Relaxed point defects in Nb2Zr3Ga3 (P63/mcm)

Each is one defect in a periodic cell, named by the atoms that it adds and removes. Nearby atoms may have rearranged, and its site needn't be the most stable one. Unless it was free, the lattice is the bulk crystal's, which may come from another functional.

One interstitial He atom (Ga6HeNb4Zr6), relaxed in r2SCAN with the lattice free:
17
Lattice="0.0001 0 -5.5165 -8.0589 0.0002 0 -4.0296 6.9786 -0.0001" pbc="T T T"
Zr -5.781 0.015 -4.258
Zr -9.103 1.932 -4.258
Zr -5.074 5.076 -4.259
Ga -3.026 0.015 -4.059
Ga -6.451 2.69 -4.06
Ga -10.481 4.318 -4.059
Nb -3.967 2.341 -2.76
Nb -7.996 4.667 -2.76
He -7.987 0.017 -2.543
Ga -4.891 0.015 -1.457
Ga -9.548 2.703 -1.458
Ga -5.519 4.305 -1.458
Zr -2.134 0.015 -1.264
Zr -6.898 1.916 -1.265
Zr -10.927 5.091 -1.264
Nb -3.966 2.341 0
Nb -7.996 4.667 0
